Relaxed surfaces of KBaNb2O6 (Fm-3m)

Miller indices refer to the conventional cell with roughly a = 8.1 Å. A slab's termination, or an adsorbate's site, needn't be the most stable one. Unless it was free, the lattice is the bulk crystal's, which may come from another functional.

A (100) slab (3 Ba, 3 K, 6 Nb and 18 O atoms), relaxed in r2SCAN with the first 10 atoms held:
30
Lattice="5.726 0 0 0 5.726 0 0 0 25.9223" pbc="T T F"
Nb 2.863 0 11.949
O 1.432 1.432 11.949
O 4.295 1.432 11.949
Nb 0 2.863 11.949
O 1.432 4.295 11.949
O 4.295 4.295 11.949
Ba 0 0 13.973
O 2.863 0 13.973
O 0 2.863 13.973
K 2.863 2.863 13.973
O 1.442 1.442 7.861
O 4.284 1.442 7.861
O 1.442 4.284 7.861
O 4.284 4.284 7.861
Nb 2.863 0 7.978
Nb 0 2.863 7.978
K 0 0 9.868
O 2.863 0 9.877
O 0 2.863 9.877
Ba 2.863 2.863 9.891
Nb 2.863 0 16.049
O 1.44 1.44 16.006
O 4.286 1.44 16.006
Nb 0 2.863 16.049
O 1.44 4.286 16.006
O 4.286 4.286 16.006
Ba 2.863 2.863 17.945
K 0 0 18.007
O 2.863 0 17.954
O 0 2.863 17.954

A (211) slab (7 Ba, 7 K, 14 Nb and 42 O atoms), relaxed in r2SCAN:
70
Lattice="5.726 0 0 0 14.0258 0 0 0 27.3707" pbc="T T F"
O 2.946 7.469 7.363
O 2.944 0.256 7.471
K 2.946 4.868 8.265
Ba 2.942 11.871 8.55
O 0.086 11.801 8.813
Nb 2.945 1.297 8.934
O 0.081 4.858 8.898
Nb 2.945 8.29 8.923
O 1.48 9.394 9.348
O 4.408 9.397 9.348
O 1.481 2.373 9.369
O 4.411 2.372 9.369
Nb 0.082 3.651 10.273
O 2.946 6.96 10.268
Nb 0.082 10.677 10.295
O 2.944 14.02 10.289
K 0.082 0.042 10.422
Ba 0.082 7.028 10.465
O 1.516 4.641 11.217
O 4.374 4.64 11.218
O 1.529 11.685 11.173
O 4.362 11.686 11.172
O 0.082 2.305 11.993
O 0.082 9.356 11.974
Ba 2.945 2.368 12.131
Nb 2.945 5.8 12.059
K 2.945 9.383 12.086
Nb 2.945 12.833 12.083
O 1.519 7.012 12.829
O 4.372 7.011 12.829
O 1.52 14.02 12.853
O 4.37 14.02 12.853
Nb 0.082 1.165 13.681
K 0.082 4.675 13.685
O 2.945 4.675 13.685
Nb 0.082 8.186 13.69
Ba 0.082 11.688 13.685
O 2.946 11.688 13.685
O 1.519 2.339 14.542
O 4.372 2.339 14.541
O 1.52 9.357 14.518
O 4.37 9.356 14.518
Ba 2.945 6.982 15.24
Nb 2.945 3.55 15.312
Nb 2.945 10.543 15.288
K 2.945 13.993 15.285
O 0.082 7.046 15.378
O 0.082 14.02 15.397
O 1.516 4.71 16.153
O 4.374 4.71 16.153
O 1.529 11.692 16.198
O 4.362 11.69 16.199
Ba 0.082 2.322 16.906
K 0.082 9.309 16.949
O 2.946 2.391 17.103
Nb 0.082 5.7 17.098
O 2.944 9.356 17.082
Nb 0.082 12.7 17.075
O 1.481 6.977 18.002
O 4.411 6.979 18.001
O 1.48 13.982 18.022
O 4.408 13.979 18.023
Nb 2.945 1.061 18.448
Nb 2.945 8.054 18.437
O 0.081 4.492 18.473
O 0.086 11.575 18.558
Ba 2.942 11.505 18.82
K 2.946 4.483 19.106
O 2.944 9.095 19.9
O 2.946 1.881 20.008

A (311) slab (5 Ba, 5 K, 10 Nb and 30 O atoms), relaxed in r2SCAN with the first 16 atoms held:
50
Lattice="5.726 0 0 -2.863 9.4955 0 0 0 28.0079" pbc="T T F"
Nb 2.863 0.863 12.173
O 1.432 2.158 12.783
O 4.295 2.158 12.783
Ba 0 6.906 12.783
O 2.863 6.906 12.783
Nb 0 3.453 13.394
K 0 0 14.004
O 2.863 0 14.004
O -1.432 4.748 14.004
O 1.432 4.748 14.004
Nb 2.863 6.043 14.614
O 0 2.59 15.225
Ba 2.863 2.59 15.225
O -1.432 7.337 15.225
O 1.432 7.337 15.225
Nb 0 8.632 15.835
O 2.863 1.73 7.369
Nb 2.863 2.908 8.674
K 0 8.801 8.746
O 1.309 3.941 8.943
O 4.418 3.94 8.942
O 2.864 8.78 9.226
Nb 0 5.218 9.857
O 2.863 1.825 10.255
O -1.392 6.486 10.254
O 1.392 6.487 10.254
Ba 0 1.676 10.361
Nb 2.863 7.84 10.792
O 0 4.321 11.497
O -1.42 9.084 11.53
O 1.42 9.083 11.53
K 2.863 4.41 11.649
K 0 5.104 16.369
O 1.435 0.396 16.479
O 4.29 0.396 16.479
O 2.863 5.226 16.548
Nb 0 1.676 17.067
Ba 2.862 7.777 17.595
O 1.421 3.04 17.672
O 4.305 3.04 17.673
O 0 7.744 17.756
Nb 2.863 4.156 18.381
O 0 0.937 18.853
K 2.863 0.727 19.083
O -1.467 5.555 19.152
O 1.463 5.553 19.151
Nb -0.001 6.713 19.347
O 2.862 3.26 20.023
Ba 0 3.124 20.092
O 0.001 7.854 20.696

A (110) slab (4 Ba, 4 K, 8 Nb and 24 O atoms), relaxed in r2SCAN:
40
Lattice="5.726 0 0 0 8.0978 0 0 0 27.252" pbc="T T F"
O 1.433 1.962 8.085
O 4.293 6.135 8.085
K 2.863 4.049 9.06
Ba 2.863 0 9.203
O 0 0 9.328
O 0 4.049 9.344
Nb 0.214 2.042 9.422
Nb 5.512 6.055 9.422
O 4.186 2.019 10.572
O 1.54 6.079 10.572
O 1.349 2.023 10.886
O 4.377 6.075 10.886
K 0 0 12.21
O 2.863 0 12.163
Nb 2.946 2.027 12.205
Ba 0 4.049 12.249
O 2.863 4.049 12.182
Nb 2.78 6.071 12.205
O 4.412 2.018 13.544
O 1.314 6.08 13.544
O 1.549 2.031 13.708
O 4.177 6.067 13.708
Ba 2.863 0 15.003
Nb 0.083 2.022 15.047
K 2.863 4.049 15.042
Nb 5.643 6.076 15.047
O 0 0 15.07
O 0 4.049 15.089
O 4.212 2.026 16.366
O 1.514 6.072 16.366
O 1.323 2.03 16.68
O 4.403 6.068 16.68
Nb 3.077 2.006 17.83
Nb 2.649 6.091 17.83
O 2.863 0 17.908
O 2.863 4.049 17.924
Ba 0 4.049 18.049
K 0 0 18.192
O 4.296 2.086 19.167
O 1.43 6.011 19.167
